Relaxed structures from a DFT study of these cases:
- an O vacancy with added H near the interface of nitrided SiO2 on the polar faces of 4H-SiC
- an O vacancy near the interface of nitrided SiO2 on the polar faces of 4H-SiC

They can include metastable forms and reference structures, such as a clean host or a free molecule. Learned potentials proposed many of the starting structures, and made any amorphous part.

A periodic cell (C83H4N13O61Si122, charge +3), relaxed in r2SCAN:
283
Lattice="11.0972 0 0 -0.4268 11.089 0 -0.4669 -0.38 26.8402" pbc="T T T"
C 7.983 0.692 0.54
C 2.024 2.051 0.711
C 3.284 7.282 0.69
C 0.207 7.94 0.686
C 10.126 2.932 0.794
C 6.341 6.507 0.752
N 5.003 1.37 0.925
C 1.212 5.049 0.865
N 8.373 8.778 0.89
N 5.403 9.559 0.868
N 2.446 10.242 0.943
N 10.54 10.963 0.9
N 7.093 3.6 0.975
N 4.191 4.276 0.976
N 9.248 5.816 1.012
Si 7.102 10 1.241
Si 1.573 0.318 1.349
Si 9.726 1.129 1.297
Si 6.679 1.894 1.34
Si 5.026 7.845 1.267
Si 1.991 8.543 1.323
Si 10.044 9.281 1.286
Si 4.136 10.751 1.35
Si 3.753 2.58 1.351
Si 0.76 3.323 1.417
Si 8.775 4.127 1.422
Si 5.84 4.769 1.428
Si 2.942 5.507 1.417
Si 8.048 7.068 1.397
Si -0.16 6.241 1.46
C 9.681 1.126 3.215
C 6.707 1.849 3.244
C 4.991 7.764 3.196
C 1.989 8.489 3.231
C 10.123 9.231 3.215
C 7.127 10.02 3.185
C 4.138 10.726 3.248
C 1.574 0.371 3.252
C 3.708 2.583 3.261
C 0.742 3.325 3.296
C 8.829 4.079 3.302
C 5.853 4.819 3.306
C 2.878 5.555 3.296
C -0.122 6.278 3.321
C 7.979 7.048 3.283
Si 6.696 8.289 3.844
Si 3.708 8.997 3.846
Si 8.835 10.481 3.833
Si 6.273 0.131 3.861
Si 3.283 0.862 3.879
Si 0.296 1.597 3.875
Si 8.405 2.345 3.877
Si 5.421 3.08 3.887
Si 2.449 3.82 3.903
Si 10.545 4.552 3.914
Si 7.555 5.318 3.911
Si 4.578 6.054 3.893
Si 1.588 6.778 3.896
Si 9.689 7.529 3.895
Si 0.719 9.733 3.862
C 6.273 0.129 5.777
C 3.286 0.865 5.79
C 0.297 1.601 5.787
C 8.409 2.343 5.788
C 5.423 3.083 5.794
C 2.441 3.825 5.806
C 10.546 4.559 5.812
C 7.557 5.312 5.809
C 4.572 6.053 5.797
C 1.584 6.782 5.801
C 9.689 7.527 5.799
C 6.692 8.274 5.768
C 3.709 8.995 5.767
C 0.725 9.733 5.778
C 8.834 10.477 5.759
Si 1.58 0.368 6.389
Si 9.687 1.108 6.383
Si 6.702 1.849 6.391
Si 3.717 2.589 6.401
Si 0.732 3.326 6.399
Si 8.833 4.071 6.396
Si 5.846 4.815 6.398
Si 2.866 5.554 6.404
Si -0.126 6.293 6.399
Si 7.975 7.042 6.394
Si 4.99 7.776 6.394
Si 2.007 8.506 6.396
Si 10.114 9.253 6.389
Si 7.125 9.991 6.383
Si 4.139 10.719 6.385
C 1.583 0.369 8.301
C 9.69 1.109 8.296
C 6.701 1.852 8.301
C 3.718 2.592 8.312
C 0.732 3.329 8.313
C 8.831 4.073 8.303
C 5.841 4.814 8.305
C 2.862 5.551 8.313
C -0.129 6.294 8.309
C 7.975 7.04 8.307
C 4.987 7.769 8.304
C 2.005 8.505 8.312
C 10.114 9.256 8.302
C 7.124 9.989 8.298
C 4.138 10.717 8.301
Si -0.121 -0.113 8.914
Si 7.982 0.621 8.91
Si 4.994 1.352 8.909
Si 2.016 2.086 8.908
Si 10.112 2.836 8.885
Si 7.117 3.582 8.9
Si 4.141 4.321 8.927
Si 1.156 5.066 8.907
Si 9.257 5.805 8.902
Si 6.264 6.541 8.918
Si 3.284 7.273 8.932
Si 0.292 8.024 8.915
Si 8.407 8.767 8.914
Si 5.417 9.486 8.92
Si 2.433 10.226 8.923
C -0.114 -0.102 10.842
C 7.986 0.628 10.835
C 4.994 1.348 10.82
C 2.021 2.08 10.838
C 10.115 2.842 10.804
C 7.111 3.585 10.816
C 1.151 5.067 10.838
C 9.256 5.805 10.829
C 6.265 6.54 10.831
C 0.28 8.033 10.841
C 8.408 8.775 10.827
C 5.411 9.475 10.84
C 2.43 10.214 10.846
C 4.141 4.322 10.852
C 3.274 7.263 10.859
Si 0.741 3.32 11.32
Si 9.7 1.122 11.412
Si 6.691 1.859 11.41
Si 3.735 2.588 11.427
Si 8.816 4.068 11.354
Si -0.134 6.316 11.411
Si 7.966 7.054 11.419
Si 7.111 9.987 11.434
Si 4.139 10.711 11.437
Si 1.598 0.351 11.467
Si 5.85 4.827 11.458
Si 2.859 5.544 11.475
Si 4.981 7.748 11.477
Si 1.988 8.489 11.468
Si 10.104 9.277 11.453
C 6.678 1.87 13.31
C 3.739 2.58 13.327
C 0.657 3.401 13.258
C 8.796 4.066 13.331
C 7.968 7.07 13.296
C 7.096 10.005 13.342
C 4.131 10.702 13.339
C 1.619 0.35 13.438
C 9.713 1.152 13.37
C 5.877 4.837 13.387
C 2.836 5.515 13.438
C -0.159 6.355 13.407
C 4.957 7.725 13.414
C 1.964 8.466 13.36
C 10.095 9.326 13.378
Si 10.476 4.642 13.585
Si 6.237 0.141 13.922
Si 0.359 1.605 13.884
Si 8.376 2.335 13.851
Si 2.442 3.758 13.87
Si 7.586 5.374 13.928
Si 3.674 8.978 13.929
Si 8.778 10.522 13.932
Si 3.346 0.868 13.996
Si 5.443 3.135 13.996
Si 9.619 7.634 13.957
Si 6.671 8.266 13.977
Si 4.561 5.986 14.075
Si 1.574 6.744 14.095
Si 0.714 9.694 14.069
C 1.064 3 14.902
H 8.306 2.105 15.468
O 7.973 5.417 15.522
H 6.696 8.265 15.46
O 3.478 8.967 15.549
O 3.634 0.987 15.615
H 0.476 3.565 15.632
O 8.558 10.772 15.581
N 6.27 0.405 15.679
N 5.412 3.107 15.749
O 4.556 5.674 15.702
N 9.484 7.77 15.662
N 0.722 9.41 15.807
N 1.649 6.794 15.852
Si 7.834 0.578 16.261
Si 5.029 1.491 16.316
Si 2.137 8.447 16.305
Si 9.025 6.282 16.417
O 10.433 5.395 16.559
Si -0.632 8.757 16.71
Si 5.035 4.509 16.762
Si 0.64 6.235 17.183
O 6.163 5.18 17.704
O -0.003 7.638 17.701
O 7.918 0.961 17.767
O 3.931 3.924 17.821
O 8.312 6.677 17.767
O 2.565 8.425 17.823
O 9.74 9.677 17.813
O 4.916 1.526 17.917
Si 6.93 6.343 18.543
O 1.162 5.635 18.599
O 6.056 7.705 18.631
O 0.35 0.598 18.757
Si 4.007 2.601 18.79
O 2.535 1.983 18.964
Si 10.045 10.466 19.208
Si 7.638 0.426 19.317
O 6.075 10.356 19.264
Si 2.503 8.844 19.38
O 2.139 10.417 19.405
Si 1.753 0.723 19.574
O 9.047 -0.176 19.747
Si 5.597 8.84 19.708
O 4.008 8.739 19.933
O 7.453 5.812 19.954
Si 0.7 6.357 20.049
O 7.419 1.776 20.142
O 10.16 6.212 20.109
O 1.458 7.816 20.077
O 4.655 2.837 20.225
O -0.365 9.795 20.538
Si 8.828 5.528 20.781
O 8.946 3.902 20.877
O 6.288 8.46 21.101
O 1.395 0.861 21.152
Si 7.932 2.734 21.376
O 1.211 5.634 21.398
Si 5.139 2.636 21.766
Si 0.21 10.661 21.827
O 6.558 3.407 21.923
O 5.45 1.087 22.142
O 7.596 10.45 22.117
O 8.592 6.16 22.23
O 8.665 1.841 22.505
Si 6.622 9.217 22.481
O 10.521 0.026 22.758
O 3.979 3.128 22.751
O 1.271 9.896 22.777
Si 8.971 0.325 22.998
Si 1.303 5.773 23.012
O 5.304 9.806 23.195
O 2.36 6.916 23.439
O 7.353 8.186 23.437
Si 5.278 0.231 23.512
Si 7.737 6.631 23.501
O 1.831 4.365 23.568
O 6.404 5.726 23.66
O -0.096 6.125 23.729
O 3.715 0.222 23.836
Si 3.19 3.661 24.052
Si 2.039 10.352 24.145
O 8.613 -0.008 24.555
O 4.596 7.321 24.713
O 6.135 0.846 24.764
O 4.212 4.679 24.784
Si 5.305 5.864 24.829
O 8.64 6.552 24.817
Si 2.997 7.523 24.789
O 2.575 9.058 24.925
O 1.505 0.127 25.109
O 2.661 2.525 25.077
Si 10.126 6.049 25.09
O -0.053 2.157 25.202
O 8.268 2.351 25.342
Si 7.596 0.851 25.498
O 9.97 4.467 25.457
Si 1.425 1.647 25.668
Si 9.731 2.906 25.808
O 2.52 6.699 26.117
O -0.281 7.134 26.122
O 6.144 5.853 26.208
H 0.787 4.675 26.614

A periodic cell (C83H4N13O61Si122, charge +3), relaxed in r2SCAN:
283
Lattice="11.0972 0 0 -0.4268 11.089 0 -0.4669 -0.38 26.8402" pbc="T T T"
C 7.988 0.697 0.541
C 2.029 2.053 0.711
C 6.345 6.51 0.749
C 3.289 7.284 0.684
C 0.213 7.943 0.677
C 10.132 2.933 0.792
N 5.008 1.376 0.924
C 1.219 5.053 0.865
N 8.377 8.783 0.886
N 5.408 9.565 0.864
N 2.452 10.247 0.941
N 10.545 10.967 0.898
N 7.099 3.605 0.972
N 4.196 4.281 0.975
N 9.255 5.82 1.007
Si 7.106 10.006 1.236
Si 1.579 0.322 1.347
Si 9.73 1.133 1.295
Si 6.684 1.899 1.337
Si 3.758 2.585 1.347
Si 5.03 7.849 1.26
Si 1.996 8.547 1.315
Si 10.05 9.285 1.278
Si 4.141 10.757 1.345
Si 0.766 3.326 1.414
Si 8.782 4.131 1.416
Si 5.845 4.774 1.425
Si 2.948 5.512 1.414
Si 8.053 7.073 1.389
Si -0.154 6.245 1.454
C 1.579 0.378 3.25
C 9.686 1.133 3.213
C 6.711 1.857 3.241
C 4.996 7.771 3.191
C 1.994 8.496 3.225
C 10.128 9.238 3.209
C 7.132 10.027 3.181
C 4.143 10.733 3.245
C 3.713 2.591 3.259
C 0.747 3.332 3.294
C 8.835 4.086 3.297
C 5.858 4.826 3.304
C 2.884 5.561 3.294
C -0.117 6.285 3.316
C 7.984 7.055 3.277
Si 6.701 8.297 3.837
Si 3.712 9.005 3.839
Si 8.84 10.488 3.828
Si 6.278 0.139 3.856
Si 3.287 0.87 3.875
Si 0.301 1.604 3.872
Si 8.409 2.352 3.873
Si 5.425 3.087 3.884
Si 2.454 3.828 3.9
Si 10.55 4.559 3.909
Si 7.561 5.325 3.905
Si 4.583 6.062 3.887
Si 1.593 6.785 3.89
Si 9.694 7.537 3.889
Si 0.725 9.74 3.857
C 6.277 0.14 5.772
C 3.289 0.876 5.787
C 0.301 1.612 5.785
C 8.413 2.353 5.784
C 5.427 3.092 5.791
C 2.446 3.836 5.804
C 10.551 4.57 5.808
C 7.561 5.322 5.804
C 4.576 6.064 5.793
C 1.589 6.793 5.796
C 9.694 7.538 5.794
C 6.696 8.285 5.762
C 3.713 9.006 5.762
C 0.73 9.744 5.774
C 8.839 10.487 5.755
Si 1.584 0.38 6.385
Si 9.691 1.119 6.38
Si 6.706 1.86 6.387
Si 3.722 2.6 6.399
Si 0.737 3.338 6.397
Si 8.838 4.081 6.391
Si 5.85 4.824 6.391
Si 2.871 5.565 6.399
Si -0.121 6.304 6.392
Si 7.979 7.053 6.384
Si 4.994 7.787 6.384
Si 2.011 8.517 6.39
Si 10.12 9.264 6.382
Si 7.13 10.003 6.374
Si 4.143 10.731 6.38
C 1.586 0.384 8.298
C 9.694 1.124 8.292
C 6.705 1.866 8.297
C 3.721 2.606 8.309
C 0.736 3.343 8.31
C 8.835 4.086 8.298
C 5.844 4.826 8.299
C 2.866 5.565 8.312
C -0.122 6.309 8.302
C 7.979 7.054 8.298
C 4.99 7.783 8.299
C 2.009 8.519 8.309
C 10.121 9.272 8.295
C 7.128 10.005 8.292
C 4.141 10.733 8.296
Si -0.117 -0.096 8.915
Si 7.988 0.64 8.904
Si 4.999 1.368 8.909
Si 2.019 2.101 8.908
Si 10.117 2.849 8.886
Si 7.121 3.595 8.898
Si 4.143 4.334 8.924
Si 1.159 5.079 8.906
Si 9.264 5.818 8.887
Si 6.268 6.551 8.901
Si 3.286 7.287 8.922
Si 0.297 8.039 8.91
Si 8.415 8.783 8.897
Si 5.419 9.503 8.904
Si 2.434 10.242 8.919
C -0.113 -0.081 10.84
C 7.992 0.653 10.835
C 5.001 1.366 10.817
C 2.023 2.097 10.837
C 10.118 2.859 10.8
C 7.115 3.601 10.81
C 4.143 4.339 10.848
C 1.154 5.084 10.838
C 9.267 5.822 10.809
C 6.268 6.552 10.822
C 0.285 8.053 10.836
C 8.414 8.794 10.813
C 5.414 9.495 10.83
C 2.431 10.232 10.84
C 3.273 7.279 10.864
Si 0.741 3.335 11.328
Si 9.706 1.146 11.437
Si 6.696 1.88 11.433
Si 3.737 2.603 11.428
Si 8.821 4.086 11.355
Si -0.128 6.338 11.408
Si 7.982 7.064 11.363
Si 4.981 7.765 11.427
Si 7.121 10.016 11.389
Si 4.136 10.735 11.435
Si 1.599 0.37 11.47
Si 5.851 4.832 11.454
Si 2.86 5.554 11.48
Si 1.987 8.515 11.469
Si 10.112 9.301 11.453
C 6.695 1.888 13.318
C 3.741 2.6 13.323
C 0.656 3.427 13.259
C 8.799 4.103 13.281
C 7.978 7.083 13.279
C 7.101 10.029 13.338
C 4.134 10.724 13.324
C 1.621 0.371 13.439
C 9.71 1.181 13.374
C 5.876 4.846 13.382
C 2.839 5.535 13.44
C -0.16 6.381 13.404
C 1.969 8.487 13.36
C 10.095 9.351 13.37
C 4.961 7.742 13.462
Si 10.467 4.665 13.577
Si 6.678 8.291 13.636
Si 6.234 0.178 13.944
Si 0.35 1.621 13.891
Si 2.442 3.771 13.874
Si 7.586 5.368 13.911
Si 3.663 9.025 13.942
Si 3.349 0.89 14.001
Si 8.39 2.388 13.966
Si 5.454 3.13 14.004
Si 9.632 7.668 13.961
Si 8.792 10.564 13.967
Si 4.564 5.968 14.095
Si 1.573 6.765 14.097
Si 0.711 9.719 14.07
C 1.063 3.017 14.899
H 8.415 2.479 15.441
O 7.946 5.463 15.5
O 3.645 1.009 15.609
H 0.471 3.573 15.631
O 3.463 8.978 15.557
O 8.535 10.746 15.571
N 6.243 0.326 15.665
N 5.422 3.089 15.748
O 4.554 5.652 15.711
N 9.439 7.799 15.66
N 0.704 9.42 15.807
N 1.639 6.808 15.85
Si 5.081 1.451 16.311
Si 2.118 8.459 16.318
Si 8.998 6.303 16.417
O 10.407 5.42 16.539
Si 7.168 10.761 16.518
Si 10.437 8.783 16.712
Si 5.039 4.471 16.768
H 6.92 9.349 16.856
Si 0.618 6.246 17.173
O 6.161 5.159 17.702
O -0.023 7.65 17.686
O 7.783 0.662 17.762
O 3.934 3.892 17.825
O 8.275 6.692 17.765
O 2.554 8.43 17.833
O 9.71 9.679 17.832
O 4.92 1.49 17.911
O 1.138 5.63 18.581
Si 6.915 6.308 18.566
O 6.023 7.648 18.72
O 0.343 0.578 18.775
Si 4.01 2.558 18.782
O 2.533 1.953 18.965
Si 10.025 10.461 19.235
Si 7.606 0.348 19.353
Si 2.477 8.821 19.401
O 2.139 10.398 19.435
O 6.032 10.282 19.459
Si 1.747 0.704 19.59
O 9.04 -0.198 19.813
Si 5.554 8.759 19.822
O 7.461 5.743 19.952
Si 0.682 6.33 20.044
O 3.958 8.659 19.994
O 7.419 1.753 20.109
O 10.147 6.173 20.111
O 1.412 7.797 20.07
O 4.649 2.794 20.224
O -0.362 9.775 20.549
Si 8.826 5.484 20.796
O 8.958 3.863 20.911
O 1.384 0.848 21.168
O 6.214 8.338 21.219
Si 7.927 2.687 21.359
O 1.212 5.61 21.388
Si 5.14 2.602 21.76
Si 0.205 10.641 21.839
O 6.559 3.372 21.911
O 7.588 10.365 22.142
O 5.453 1.056 22.151
O 8.582 6.153 22.23
O 8.638 1.777 22.49
Si 6.599 9.159 22.551
O 10.512 -0.015 22.775
O 3.986 3.105 22.75
O 1.274 9.882 22.787
Si 8.956 0.27 22.996
Si 1.307 5.755 23.001
O 5.303 9.793 23.265
O 2.361 6.9 23.431
Si 5.276 0.225 23.535
Si 7.736 6.593 23.519
O 7.342 8.148 23.521
O 1.836 4.348 23.56
O 6.407 5.681 23.665
O -0.09 6.112 23.721
O 3.712 0.218 23.851
Si 3.193 3.641 24.045
Si 2.041 10.338 24.152
O 8.596 -0.029 24.562
O 4.599 7.297 24.698
O 6.127 0.863 24.779
O 4.208 4.657 24.788
Si 5.304 5.839 24.825
O 8.645 6.495 24.829
Si 3.002 7.506 24.779
O 2.584 9.041 24.925
O 1.509 0.105 25.125
O 2.661 2.51 25.074
Si 10.143 6.031 25.088
O -0.051 2.129 25.201
O 8.279 2.346 25.337
Si 7.595 0.852 25.497
O 10.009 4.449 25.463
Si 1.428 1.631 25.667
Si 9.743 2.893 25.805
O 2.528 6.687 26.113
O -0.275 7.131 26.115
O 6.142 5.843 26.206
H 0.797 4.676 26.614

A periodic cell (C83H4N13O61Si122, charge +2, net moment 1 μB), relaxed in r2SCAN:
283
Lattice="11.0972 0 0 -0.4268 11.089 0 -0.4669 -0.38 26.8402" pbc="T T T"
C 7.985 0.691 0.534
C 2.025 2.048 0.707
C 6.334 6.501 0.744
C 3.279 7.267 0.672
C 0.215 7.928 0.671
C 10.127 2.93 0.788
N 5.004 1.365 0.92
C 1.212 5.042 0.857
N 8.378 8.775 0.886
N 5.405 9.558 0.863
N 2.451 10.242 0.938
N 10.543 10.96 0.894
N 7.092 3.596 0.967
N 4.189 4.269 0.969
N 9.246 5.814 1.005
Si 7.106 10.002 1.24
Si 1.576 0.319 1.349
Si 9.725 1.127 1.294
Si 6.681 1.89 1.339
Si 5.029 7.853 1.274
Si 1.995 8.556 1.328
Si 10.047 9.284 1.287
Si 3.754 2.573 1.352
Si 0.761 3.316 1.415
Si 8.774 4.121 1.421
Si 5.837 4.76 1.428
Si 2.94 5.492 1.419
Si 8.05 7.067 1.399
Si 4.141 10.752 1.353
Si -0.16 6.23 1.459
C 1.579 0.365 3.245
C 9.685 1.119 3.205
C 6.71 1.842 3.236
C 4.99 7.757 3.189
C 1.996 8.48 3.22
C 10.129 9.222 3.204
C 7.129 10.014 3.178
C 4.143 10.72 3.245
C 3.713 2.577 3.254
C 0.745 3.319 3.287
C 8.83 4.074 3.293
C 5.854 4.813 3.297
C 2.88 5.548 3.289
C -0.121 6.272 3.312
C 7.976 7.042 3.276
Si 8.835 10.478 3.837
Si 6.276 0.13 3.872
Si 3.286 0.858 3.887
Si 0.298 1.593 3.878
Si 8.405 2.34 3.882
Si 5.424 3.075 3.892
Si 2.451 3.813 3.907
Si 10.545 4.545 3.916
Si 7.554 5.313 3.915
Si 4.58 6.047 3.899
Si 1.589 6.77 3.902
Si 9.689 7.523 3.9
Si 6.699 8.287 3.855
Si 3.711 8.999 3.862
Si 0.72 9.732 3.869
C 8.837 10.462 5.747
C 6.277 0.121 5.777
C 3.291 0.856 5.784
C 0.301 1.589 5.773
C 8.413 2.333 5.779
C 5.433 3.076 5.785
C 2.448 3.817 5.793
C 10.549 4.551 5.798
C 7.558 5.307 5.799
C 4.58 6.046 5.789
C 1.587 6.774 5.794
C 9.688 7.52 5.789
C 6.694 8.266 5.766
C 3.711 8.988 5.769
C 0.728 9.718 5.768
Si 1.585 0.353 6.394
Si 9.692 1.092 6.388
Si 6.709 1.841 6.41
Si 3.73 2.582 6.407
Si 0.739 3.317 6.404
Si 8.835 4.065 6.402
Si 5.854 4.805 6.416
Si 2.878 5.544 6.411
Si -0.126 6.283 6.407
Si 7.98 7.029 6.413
Si 4.996 7.764 6.413
Si 2.01 8.493 6.419
Si 10.119 9.238 6.406
Si 7.13 9.979 6.4
Si 4.144 10.711 6.409
C 1.585 0.348 8.278
C 9.69 1.087 8.272
C 6.707 1.845 8.305
C 3.733 2.587 8.289
C 0.736 3.32 8.288
C 8.828 4.071 8.279
C 5.848 4.805 8.308
C 2.878 5.545 8.292
C -0.134 6.291 8.287
C 7.981 7.028 8.309
C 4.993 7.761 8.307
C 2.006 8.494 8.319
C 10.12 9.243 8.304
C 7.128 9.977 8.299
C 4.14 10.71 8.309
Si -0.115 -0.123 8.932
Si 7.988 0.61 8.928
Si 4.998 1.348 8.935
Si 2.037 2.062 8.888
Si 10.096 2.821 8.864
Si 7.132 3.575 8.931
Si 4.146 4.31 8.946
Si 1.166 5.077 8.891
Si 9.269 5.786 8.931
Si 6.274 6.529 8.942
Si 8.414 8.753 8.937
Si 5.421 9.476 8.944
Si 3.29 7.261 8.956
Si 0.294 8.003 8.95
Si 2.431 10.217 8.952
C 10.088 2.819 10.72
C -0.108 -0.114 10.845
C 7.989 0.615 10.834
C 4.991 1.349 10.837
C 2.046 2.052 10.753
C 7.138 3.579 10.833
C 1.166 5.089 10.755
C 9.272 5.783 10.841
C 6.277 6.528 10.84
C 8.416 8.76 10.835
C 5.415 9.467 10.848
C 4.148 4.312 10.858
C 3.281 7.254 10.864
C 0.28 7.999 10.861
C 2.422 10.212 10.866
Si 0.734 3.32 11.16
Si 9.711 1.127 11.427
Si 6.696 1.854 11.428
Si 8.864 4.047 11.431
Si 7.989 7.03 11.443
Si 1.592 0.379 11.506
Si 3.704 2.588 11.467
Si 5.864 4.809 11.481
Si 2.845 5.526 11.494
Si -0.118 6.259 11.496
Si 4.986 7.734 11.495
Si 1.985 8.478 11.492
Si 10.121 9.26 11.477
Si 7.12 9.977 11.453
Si 4.136 10.707 11.461
C 0.734 3.311 12.888
C 6.673 1.858 13.32
C 8.001 7.039 13.31
C 7.112 9.988 13.35
C 9.73 1.148 13.357
C 3.693 2.597 13.382
C 8.902 4.029 13.385
C 5.907 4.816 13.397
C 2.826 5.488 13.435
C 4.97 7.706 13.419
C 1.968 8.468 13.376
C 10.118 9.294 13.39
C 4.132 10.694 13.355
C 1.594 0.4 13.501
C -0.127 6.233 13.453
Si 8.392 2.323 13.82
Si 6.244 0.126 13.931
Si 0.378 1.825 13.917
Si 2.217 3.725 13.9
Si -0.361 4.37 13.923
Si 7.657 5.321 13.943
Si 3.681 8.962 13.937
Si 8.811 10.521 13.93
Si 3.334 0.874 14.016
Si 5.417 3.124 14.002
Si 9.681 7.564 13.97
Si 6.697 8.238 13.981
Si 4.552 5.949 14.063
Si 1.57 6.719 14.098
Si 0.725 9.725 14.084
C 0.74 3.283 15.215
H 8.315 2.061 15.489
H 6.71 8.244 15.463
O 3.645 0.968 15.64
O 7.969 5.425 15.554
O 3.494 8.938 15.559
O 8.575 10.759 15.58
N 6.287 0.391 15.687
O 4.563 5.663 15.7
N 9.506 7.771 15.677
N 5.427 3.093 15.764
N 0.744 9.416 15.826
N 1.643 6.786 15.872
Si 7.869 0.618 16.224
Si 5.046 1.474 16.316
H 0.737 3.259 16.304
Si 2.146 8.428 16.31
Si 9 6.313 16.448
O 10.373 5.436 16.701
Si -0.611 8.763 16.712
Si 5.033 4.497 16.752
Si 0.626 6.246 17.196
O 6.144 5.172 17.724
O 0.037 7.675 17.734
O 7.931 0.95 17.756
O 3.928 3.92 17.823
O 8.239 6.768 17.763
O 2.606 8.409 17.832
O 9.752 9.689 17.817
O 4.922 1.515 17.926
Si 6.886 6.359 18.539
O 1.175 5.649 18.617
O 5.969 7.69 18.665
O 0.302 0.643 18.798
Si 4.004 2.593 18.771
O 2.525 1.989 18.961
Si 10.024 10.474 19.207
Si 7.629 0.42 19.284
O 6.054 10.359 19.267
Si 2.486 8.854 19.369
O 2.086 10.419 19.364
Si 1.733 0.736 19.563
Si 5.557 8.856 19.718
O 9.018 -0.202 19.757
O 7.443 5.835 19.952
Si 0.698 6.374 20.036
O 3.972 8.798 19.988
O 7.411 1.764 20.132
O 10.155 6.227 20.117
O 1.453 7.833 20.101
O 4.636 2.823 20.225
O -0.381 9.807 20.547
Si 8.819 5.535 20.758
O 8.934 3.906 20.857
O 6.265 8.473 21.109
O 1.417 0.859 21.159
Si 7.926 2.731 21.349
O 1.204 5.64 21.392
Si 5.136 2.626 21.749
Si 0.21 10.668 21.819
O 6.554 3.397 21.915
O 5.443 1.078 22.144
O 7.599 10.449 22.135
O 8.594 6.14 22.23
O 8.663 1.85 22.493
Si 6.62 9.22 22.482
O 10.531 0.045 22.765
O 3.99 3.123 22.757
O 1.262 9.895 22.783
Si 8.978 0.338 22.989
Si 1.306 5.772 22.994
O 5.314 9.806 23.225
O 2.366 6.911 23.436
O 7.351 8.179 23.434
Si 5.279 0.232 23.516
Si 7.74 6.627 23.489
O 1.834 4.368 23.563
O 6.407 5.722 23.665
O -0.084 6.132 23.731
O 3.718 0.215 23.853
Si 3.192 3.659 24.044
Si 2.032 10.352 24.141
O 8.624 0.012 24.555
O 4.594 7.32 24.725
O 6.134 0.858 24.767
O 4.206 4.682 24.787
Si 5.305 5.862 24.824
O 8.645 6.556 24.813
Si 2.997 7.527 24.776
O 2.561 9.054 24.929
O 1.504 0.125 25.113
O 2.659 2.529 25.075
Si 10.129 6.046 25.078
O -0.052 2.161 25.2
O 8.264 2.365 25.342
Si 7.597 0.861 25.491
O 9.976 4.47 25.458
Si 1.425 1.647 25.664
Si 9.731 2.907 25.804
O 2.522 6.695 26.117
O -0.273 7.145 26.115
O 6.141 5.858 26.208
H 0.789 4.666 26.607
